Relaxed point defects in MgAl2Be2N4 (P-3m1)

Each is one defect in a periodic cell, named by the atoms that it adds and removes. Nearby atoms may have rearranged, and its site needn't be the most stable one. Unless it was free, the lattice is the bulk crystal's, which may come from another functional.

One N vacancy (Al24Be24Mg12N47, net moment 1 μB), relaxed in r2SCAN:
107
Lattice="0 0 10.2354 8.9898 5.1902 0 -8.9898 5.1902 0" pbc="T T T"
N -2.995 1.728 1.427
N 2.995 1.728 1.427
N -7.491 4.327 1.427
N -4.493 4.324 1.4
N -1.496 4.325 1.427
N 1.496 4.325 1.427
N 4.493 4.324 1.4
N 7.491 4.327 1.427
N -2.997 6.92 1.397
N 0 6.922 1.4
N 2.997 6.92 1.397
N 0 1.73 1.461
Al -5.989 3.457 2.249
Al 5.989 3.457 2.249
Al -4.49 6.053 2.249
Al -1.499 6.06 2.249
Al 1.499 6.06 2.249
Al 4.49 6.053 2.249
Al -2.999 3.462 2.253
Al 0 3.471 2.281
Al 2.999 3.462 2.253
Al -7.482 6.05 2.281
Al 7.482 6.05 2.281
Al 0 8.647 2.253
N -5.994 3.461 4.041
N -3.003 3.464 4.048
N 3.003 3.464 4.048
N 5.994 3.461 4.041
N -4.496 6.055 4.041
N -1.498 6.054 4.041
N 1.498 6.054 4.041
N 4.496 6.055 4.041
N 0 8.643 4.048
N -1.476 0.878 4.1
N 1.476 0.878 4.1
N 0 3.434 4.1
Be 0 1.73 4.353
Be -3.027 1.756 4.435
Be 3.027 1.756 4.435
Be -4.502 4.329 4.431
Be -1.536 4.338 4.435
Be 1.536 4.338 4.435
Be 4.502 4.329 4.431
Be -2.997 6.92 4.426
Be 0 6.912 4.431
Be 2.997 6.92 4.426
Be -1.491 9.476 4.435
Be 1.491 9.476 4.435
Be -3.008 3.467 5.803
Be 3.008 3.467 5.803
Be 0 3.661 5.793
Be -7.318 5.955 5.793
Be -4.469 6.046 5.801
Be 4.469 6.046 5.801
Be 7.318 5.955 5.793
Be -1.504 6.082 5.801
Be 1.504 6.082 5.801
Be -3.017 8.632 5.801
Be 0 8.638 5.803
Be 3.017 8.632 5.801
N -4.489 4.322 6.187
N 4.489 4.322 6.187
N -1.508 4.359 6.184
N 1.508 4.359 6.184
N -5.959 6.912 6.184
N -2.997 6.92 6.181
N 0 6.927 6.187
N 2.997 6.92 6.181
N 5.959 6.912 6.184
N -1.523 9.49 6.184
N 1.523 9.49 6.184
Al 0 1.73 7.781
Al -2.953 1.742 7.987
Al 2.953 1.742 7.987
Al -4.504 4.33 7.983
Al -1.487 4.282 7.987
Al 1.487 4.282 7.987
Al 4.504 4.33 7.983
Al -7.523 4.357 7.987
Al 7.523 4.357 7.987
Al -2.997 6.92 7.977
Al 0 6.91 7.983
Al 2.997 6.92 7.977
N -3.007 3.466 8.84
N 3.007 3.466 8.84
N -1.501 6.048 8.825
N 1.501 6.048 8.825
N -4.5 6.062 8.825
N 4.5 6.062 8.825
N 0 8.638 8.84
N -2.989 8.651 8.825
N 2.989 8.651 8.825
N 0 3.477 8.888
N -7.477 6.047 8.888
N 7.477 6.047 8.888
Mg 0 0.028 10.223
Mg -4.491 2.594 10.22
Mg -1.474 2.581 10.223
Mg 1.474 2.581 10.223
Mg 4.491 2.594 10.22
Mg -5.997 5.193 10.229
Mg -2.993 5.188 10.22
Mg 0 5.185 10.229
Mg 2.993 5.188 10.22
Mg 5.997 5.193 10.229
Mg -1.498 7.789 10.22
Mg 1.498 7.789 10.22
